Relaxed structures: Pm-3m BaZrO3(100) on P42/mnm GeO2(100)

3 cells of BaZrO3(100) on 4 of GeO2(100), with [011] along [001]; the film is strained by −1.1% and −3.1% in the plane and +1.3% along its normal. The learned potential PET-MAD placed the film on the substrate, for up to three pairs of terminations. DFT then relaxed up to 6 Å on each side of the interface, with the rest of the substrate held and the rest of the film rigid, and the same atoms of each slab alone.

The interface (15 Ba, 32 Ge, 109 O and 15 Zr atoms), relaxed in r2SCAN+rVV10:
171
Lattice="-5.7505 0 0 -2.8753 -8.7991 0 0 0 51.84" pbc="T T F"
O -5.751 -7.196 6.59
O -2.876 -7.196 6.59
O -5.751 -2.797 6.59
O -2.876 -2.797 6.59
Ge -7.189 -6.675 7.563
Ge -4.314 -6.675 7.563
Ge -4.314 -2.275 7.563
Ge -1.438 -2.275 7.563
O -5.75 -5.596 8.333
O -2.875 -5.596 8.333
O -5.75 -1.196 8.333
O -2.875 -1.196 8.333
O -7.188 -7.876 8.947
O -4.313 -7.876 8.947
O -4.313 -3.476 8.947
O -1.438 -3.476 8.947
Ge -5.75 -8.797 9.761
Ge -2.875 -8.797 9.761
Ge -5.75 -4.397 9.761
Ge -2.875 -4.397 9.761
O -7.188 -5.254 10.606
O -4.312 -5.254 10.606
O -4.312 -0.855 10.606
O -1.437 -0.855 10.606
O -5.751 -7.454 11.113
O -2.875 -7.454 11.113
O -5.751 -3.055 11.113
O -2.875 -3.055 11.113
Ge -7.188 -6.599 11.964
Ge -4.313 -6.599 11.964
Ge -4.313 -2.2 11.964
Ge -1.438 -2.2 11.964
O -5.75 -5.744 12.82
O -2.875 -5.744 12.82
O -5.75 -1.344 12.82
O -2.875 -1.344 12.82
O -7.188 -7.943 13.308
O -4.313 -7.943 13.308
O -4.313 -3.544 13.308
O -1.438 -3.544 13.308
Ge -5.75 -4.4 14.164
Ge -2.875 -4.4 14.164
Ge -2.875 0 14.164
Ge 0 0 14.164
O -7.188 -5.255 15.02
O -4.313 -5.255 15.02
O -4.313 -0.856 15.02
O -1.438 -0.856 15.02
O -5.75 -7.455 15.508
O -2.875 -7.455 15.508
O -5.75 -3.055 15.508
O -2.875 -3.055 15.508
Ge -7.188 -6.599 16.364
Ge -4.313 -6.599 16.364
Ge -4.313 -2.2 16.364
Ge -1.438 -2.2 16.364
O -5.75 -5.744 17.219
O -2.875 -5.744 17.219
O -5.75 -1.344 17.219
O -2.875 -1.344 17.219
O -7.188 -7.943 17.708
O -4.313 -7.943 17.708
O -4.313 -3.544 17.708
O -1.438 -3.544 17.708
Ge -5.75 -4.4 18.564
Ge -2.875 -4.4 18.564
Ge -2.875 0 18.564
Ge 0 0 18.564
O -4.313 -5.258 19.38
O -7.183 -5.25 19.379
O -4.316 -0.878 19.429
O -1.437 -0.876 19.424
O -5.756 -7.48 19.902
O -2.86 -7.454 19.913
O -5.754 -3.074 19.958
O -2.878 -3.077 19.96
Ge -4.336 -6.559 20.743
Ge -7.148 -6.549 20.74
Ge -4.32 -2.219 20.79
Ge -1.441 -2.229 20.795
O -2.856 -5.673 21.484
O -5.743 -5.683 21.564
O -5.771 -1.306 21.631
O -2.872 -1.278 21.608
O -4.306 -7.844 22.096
O -7.205 -7.794 22.208
O -4.285 -3.37 22.261
O -1.449 -3.395 22.279
Ge -2.856 -4.517 22.86
Ge -2.906 -0.008 22.889
Ge -0.014 -0.028 22.905
Ge -5.667 -4.273 23.337
O -4.194 -5.26 23.775
O -7.208 -5.239 23.81
O -4.335 -0.656 23.895
O -1.48 -0.318 24.028
O -5.726 -3.312 24.849
Zr -4.404 -2.014 25.947
Zr -7.392 -5.142 25.978
O -2.931 -3.525 26.03
Zr -4.443 -8.014 26.106
O -5.781 -6.432 26.103
O -2.925 -6.574 26.188
O -3.024 -0.619 26.324
O -5.878 -0.676 26.365
O -7.165 -4.901 28.048
O -4.564 -2.36 28.021
Ba -7.309 -7.979 28.116
O -4.456 -7.916 28.138
Ba -4.406 -5.082 28.092
Ba -1.602 -2.114 28.103
O -2.987 -0.683 30.15
Zr -4.436 -7.985 30.224
O -3.005 -6.492 30.175
Zr -7.297 -5.04 30.215
O -3 -3.592 30.227
Zr -4.449 -2.143 30.19
O -5.848 -0.637 30.202
O -5.885 -6.526 30.254
O -5.877 -3.583 30.32
Ba -7.31 -7.988 32.325
O -4.435 -7.988 32.325
O -7.31 -5.055 32.325
Ba -4.435 -5.055 32.325
O -4.435 -2.122 32.325
Ba -1.56 -2.122 32.325
Zr -4.435 -7.988 34.449
O -5.873 -6.521 34.449
O -2.997 -6.521 34.449
Zr -7.31 -5.055 34.449
O -5.873 -3.588 34.449
O -2.997 -3.588 34.449
Zr -4.435 -2.122 34.449
O -5.873 -0.655 34.449
O -2.997 -0.655 34.449
Ba -7.31 -7.988 36.573
O -4.435 -7.988 36.573
O -7.31 -5.055 36.573
Ba -4.435 -5.055 36.573
O -4.435 -2.122 36.573
Ba -1.56 -2.122 36.573
Zr -4.435 -7.988 38.697
O -5.873 -6.521 38.697
O -2.997 -6.521 38.697
Zr -7.31 -5.055 38.697
O -5.873 -3.588 38.697
O -2.997 -3.588 38.697
Zr -4.435 -2.122 38.697
O -5.873 -0.655 38.697
O -2.997 -0.655 38.697
Ba -7.309 -7.987 40.791
O -4.434 -7.989 40.809
O -7.309 -5.056 40.809
Ba -4.433 -5.053 40.791
O -4.434 -2.123 40.809
Ba -1.558 -2.12 40.791
Zr -4.435 -7.988 42.977
O -5.88 -6.528 42.953
O -3.001 -6.522 42.956
Zr -7.311 -5.055 42.977
O -5.876 -3.589 42.956
O -3.005 -3.595 42.953
Zr -4.435 -2.122 42.977
O -5.88 -0.662 42.953
O -3.001 -0.656 42.956
Ba -7.305 -7.983 44.929
Ba -4.43 -5.05 44.929
Ba -1.555 -2.117 44.929
O -4.439 -7.995 45.043
O -7.314 -5.062 45.043
O -4.439 -2.129 45.043

The strained slab of Pm-3m BaZrO3(100) alone (15 Ba, 45 O and 15 Zr atoms), relaxed in r2SCAN+rVV10:
75
Lattice="-5.7505 0 0 -2.8753 -8.7991 0 0 0 33.6" pbc="T T F"
Zr -4.311 -7.884 7.335
O -5.749 -6.418 7.3
O -2.873 -6.418 7.293
Zr -7.187 -4.951 7.335
O -5.748 -3.485 7.293
O -2.873 -3.485 7.3
Zr -4.311 -2.018 7.335
O -5.749 -0.552 7.3
O -2.873 -0.552 7.293
Ba -7.187 -7.883 9.277
O -4.311 -7.885 9.342
O -7.187 -4.951 9.342
Ba -4.312 -4.95 9.277
O -4.311 -2.018 9.342
Ba -1.436 -2.017 9.277
Zr -4.312 -7.884 11.485
O -5.75 -6.418 11.479
O -2.874 -6.418 11.477
Zr -7.187 -4.95 11.486
O -5.749 -3.485 11.477
O -2.874 -3.485 11.479
Zr -4.312 -2.018 11.486
O -5.75 -0.552 11.479
O -2.874 -0.552 11.477
Ba -7.187 -7.883 13.589
O -4.312 -7.883 13.589
O -7.187 -4.95 13.589
Ba -4.312 -4.95 13.589
O -4.312 -2.017 13.589
Ba -1.437 -2.017 13.589
Zr -4.312 -7.883 15.713
O -5.75 -6.417 15.713
O -2.874 -6.417 15.713
Zr -7.187 -4.95 15.713
O -5.75 -3.484 15.713
O -2.874 -3.484 15.713
Zr -4.312 -2.017 15.713
O -5.75 -0.551 15.713
O -2.874 -0.551 15.713
Ba -7.187 -7.883 17.837
O -4.312 -7.883 17.837
O -7.187 -4.95 17.837
Ba -4.312 -4.95 17.837
O -4.312 -2.017 17.837
Ba -1.437 -2.017 17.837
Zr -4.312 -7.883 19.961
O -5.75 -6.417 19.961
O -2.874 -6.417 19.961
Zr -7.187 -4.95 19.961
O -5.75 -3.484 19.961
O -2.874 -3.484 19.961
Zr -4.312 -2.017 19.961
O -5.75 -0.551 19.961
O -2.874 -0.551 19.961
Ba -7.186 -7.882 22.055
O -4.311 -7.884 22.073
O -7.186 -4.951 22.073
Ba -4.31 -4.949 22.055
O -4.311 -2.018 22.073
Ba -1.435 -2.016 22.055
Zr -4.312 -7.884 24.24
O -5.757 -6.423 24.217
O -2.878 -6.418 24.219
Zr -7.188 -4.951 24.24
O -5.753 -3.485 24.219
O -2.882 -3.49 24.217
Zr -4.312 -2.018 24.24
O -5.757 -0.557 24.217
O -2.878 -0.552 24.219
Ba -7.182 -7.878 26.193
Ba -4.307 -4.945 26.193
Ba -1.432 -2.012 26.193
O -4.316 -7.89 26.307
O -7.191 -4.957 26.307
O -4.316 -2.024 26.307

The interface (15 Ba, 32 Ge, 109 O and 15 Zr atoms), relaxed in r2SCAN+rVV10:
171
Lattice="-5.7505 0 0 -2.8753 -8.7991 0 0 0 53.76" pbc="T T F"
O -5.751 -7.196 7.344
O -2.876 -7.196 7.344
O -5.751 -2.797 7.344
O -2.876 -2.797 7.344
Ge -7.189 -6.675 8.317
Ge -4.314 -6.675 8.317
Ge -4.314 -2.275 8.317
Ge -1.438 -2.275 8.317
O -5.75 -5.596 9.087
O -2.875 -5.596 9.087
O -5.75 -1.196 9.087
O -2.875 -1.196 9.087
O -7.188 -7.876 9.701
O -4.313 -7.876 9.701
O -4.313 -3.476 9.701
O -1.438 -3.476 9.701
Ge -5.75 -8.797 10.515
Ge -2.875 -8.797 10.515
Ge -5.75 -4.397 10.515
Ge -2.875 -4.397 10.515
O -7.188 -5.254 11.36
O -4.312 -5.254 11.36
O -4.312 -0.855 11.36
O -1.437 -0.855 11.36
O -5.751 -7.454 11.867
O -2.875 -7.454 11.867
O -5.751 -3.055 11.867
O -2.875 -3.055 11.867
Ge -7.188 -6.599 12.718
Ge -4.313 -6.599 12.718
Ge -4.313 -2.2 12.718
Ge -1.438 -2.2 12.718
O -5.75 -5.744 13.574
O -2.875 -5.744 13.574
O -5.75 -1.344 13.574
O -2.875 -1.344 13.574
O -7.188 -7.943 14.062
O -4.313 -7.943 14.062
O -4.313 -3.544 14.062
O -1.438 -3.544 14.062
Ge -5.75 -4.4 14.918
Ge -2.875 -4.4 14.918
Ge -2.875 0 14.918
Ge 0 0 14.918
O -7.188 -5.255 15.773
O -4.313 -5.255 15.773
O -4.313 -0.856 15.773
O -1.438 -0.856 15.773
O -5.75 -7.455 16.262
O -2.875 -7.455 16.262
O -5.75 -3.055 16.262
O -2.875 -3.055 16.262
Ge -7.188 -6.599 17.117
Ge -4.313 -6.599 17.117
Ge -4.313 -2.2 17.117
Ge -1.438 -2.2 17.117
O -5.75 -5.744 17.973
O -2.875 -5.744 17.973
O -5.75 -1.344 17.973
O -2.875 -1.344 17.973
O -7.188 -7.943 18.462
O -4.313 -7.943 18.462
O -4.313 -3.544 18.462
O -1.438 -3.544 18.462
Ge -5.75 -4.4 19.317
Ge -2.875 -4.4 19.317
Ge -2.875 0 19.317
Ge 0 0 19.317
O -7.189 -5.256 20.176
O -4.313 -5.258 20.175
O -4.311 -0.856 20.174
O -1.441 -0.856 20.173
O -5.749 -7.456 20.685
O -2.873 -7.462 20.692
O -5.75 -3.064 20.682
O -2.872 -3.062 20.686
Ge -7.181 -6.594 21.527
Ge -4.317 -6.594 21.527
Ge -4.309 -2.2 21.517
Ge -1.438 -2.199 21.518
O -5.747 -1.284 22.325
O -5.749 -5.671 22.364
O -2.873 -5.685 22.352
O -2.875 -1.284 22.355
O -7.181 -7.799 22.963
O -4.318 -7.796 22.965
O -4.304 -3.398 22.959
O -1.442 -3.397 22.959
Ge -2.873 -4.492 23.719
Ge -5.749 -4.431 23.735
Ge -5.75 -0.059 23.668
Ge -2.875 -0.098 23.757
O -7.184 -4.984 24.725
O -4.314 -4.985 24.725
O -4.347 -0.623 24.691
O -1.403 -0.622 24.692
O -2.873 -6.351 27.33
Ba -5.747 -6.189 27.329
O -5.75 -3.252 27.288
O -2.877 -0.226 27.346
Ba -2.874 -3.284 27.39
Ba -5.747 -0.366 27.367
Zr -2.872 -6.231 29.373
O -7.149 -4.785 29.356
O -4.263 -4.707 29.355
Zr -5.747 -3.28 29.358
O -4.322 -1.806 29.391
O -1.466 -1.839 29.391
Zr -2.879 -0.332 29.384
O -7.216 -7.706 29.517
O -4.34 -7.655 29.507
Ba -5.752 -6.215 31.54
O -5.751 -3.291 31.532
Ba -2.876 -3.281 31.539
Ba -5.751 -0.348 31.542
O -2.877 -6.17 31.555
O -2.872 -0.381 31.562
O -7.189 -7.681 33.657
O -4.314 -7.681 33.657
Zr -2.876 -6.215 33.657
O -7.189 -4.748 33.657
O -4.314 -4.748 33.657
Zr -5.751 -3.282 33.657
O -4.314 -1.815 33.657
O -1.438 -1.815 33.657
Zr -2.876 -0.348 33.657
Ba -5.751 -6.215 35.781
O -2.876 -6.215 35.781
O -5.751 -3.282 35.781
Ba -2.876 -3.282 35.781
Ba -5.751 -0.348 35.781
O -2.876 -0.348 35.781
O -7.189 -7.681 37.905
O -4.314 -7.681 37.905
Zr -2.876 -6.215 37.905
O -7.189 -4.748 37.905
O -4.314 -4.748 37.905
Zr -5.751 -3.282 37.905
O -4.314 -1.815 37.905
O -1.438 -1.815 37.905
Zr -2.876 -0.348 37.905
Ba -5.751 -6.215 40.029
O -2.876 -6.215 40.029
O -5.751 -3.282 40.029
Ba -2.876 -3.282 40.029
Ba -5.751 -0.348 40.029
O -2.876 -0.348 40.029
O -7.187 -7.681 42.137
O -4.31 -7.685 42.14
Zr -2.877 -6.215 42.132
O -7.185 -4.752 42.14
O -4.312 -4.748 42.137
Zr -5.752 -3.282 42.132
O -4.31 -1.819 42.14
O -1.437 -1.815 42.137
Zr -2.877 -0.349 42.132
Ba -5.751 -6.213 44.33
O -2.873 -6.217 44.27
O -5.749 -3.284 44.27
Ba -2.876 -3.28 44.33
O -2.873 -0.351 44.27
Ba -5.751 -0.347 44.33
O -7.187 -7.684 46.319
O -4.309 -7.685 46.323
Zr -2.876 -6.216 46.281
O -7.184 -4.752 46.323
O -4.312 -4.751 46.319
Zr -5.751 -3.283 46.281
O -4.309 -1.819 46.323
O -1.437 -1.818 46.319
Zr -2.876 -0.35 46.281

The strained slab of Pm-3m BaZrO3(100) alone (15 Ba, 45 O and 15 Zr atoms), relaxed in r2SCAN+rVV10:
75
Lattice="-5.7505 0 0 -2.8753 -8.7991 0 0 0 33.6" pbc="T T F"
O -2.884 -6.237 7.29
O -5.759 -3.291 7.292
O -2.87 -0.372 7.292
Ba -5.755 -6.216 7.405
Ba -2.873 -3.29 7.399
Ba -5.752 -0.348 7.393
O -4.238 -7.766 9.39
O -7.115 -7.628 9.38
Zr -2.87 -6.228 9.36
O -7.164 -4.785 9.38
O -4.293 -4.739 9.383
Zr -5.761 -3.288 9.36
O -1.548 -1.923 9.396
O -4.42 -1.734 9.386
Zr -2.88 -0.362 9.36
Ba -5.755 -6.223 11.544
O -2.881 -6.228 11.523
O -5.75 -3.296 11.524
Ba -2.878 -3.293 11.546
Ba -5.753 -0.358 11.548
O -2.881 -0.36 11.524
O -7.192 -7.693 13.641
O -4.317 -7.693 13.641
Zr -2.879 -6.226 13.641
O -7.192 -4.76 13.641
O -4.317 -4.76 13.641
Zr -5.754 -3.293 13.641
O -4.317 -1.827 13.641
O -1.442 -1.827 13.641
Zr -2.879 -0.36 13.641
Ba -5.754 -6.226 15.765
O -2.879 -6.226 15.765
O -5.754 -3.293 15.765
Ba -2.879 -3.293 15.765
Ba -5.754 -0.36 15.765
O -2.879 -0.36 15.765
O -7.192 -7.693 17.889
O -4.317 -7.693 17.889
Zr -2.879 -6.226 17.889
O -7.192 -4.76 17.889
O -4.317 -4.76 17.889
Zr -5.754 -3.293 17.889
O -4.317 -1.827 17.889
O -1.442 -1.827 17.889
Zr -2.879 -0.36 17.889
Ba -5.754 -6.226 20.013
O -2.879 -6.226 20.013
O -5.754 -3.293 20.013
Ba -2.879 -3.293 20.013
Ba -5.754 -0.36 20.013
O -2.879 -0.36 20.013
O -7.191 -7.693 22.121
O -4.313 -7.697 22.124
Zr -2.88 -6.227 22.116
O -7.189 -4.764 22.124
O -4.315 -4.76 22.121
Zr -5.756 -3.294 22.116
O -4.313 -1.831 22.124
O -1.44 -1.827 22.121
Zr -2.88 -0.361 22.116
Ba -5.754 -6.225 24.314
O -2.877 -6.229 24.254
O -5.752 -3.296 24.254
Ba -2.879 -3.292 24.314
Ba -5.754 -0.359 24.314
O -2.877 -0.363 24.254
O -7.19 -7.696 26.303
O -4.312 -7.697 26.307
Zr -2.879 -6.228 26.265
O -7.188 -4.764 26.307
O -4.315 -4.763 26.303
Zr -5.755 -3.295 26.265
O -4.312 -1.831 26.307
O -1.44 -1.83 26.303
Zr -2.879 -0.361 26.265
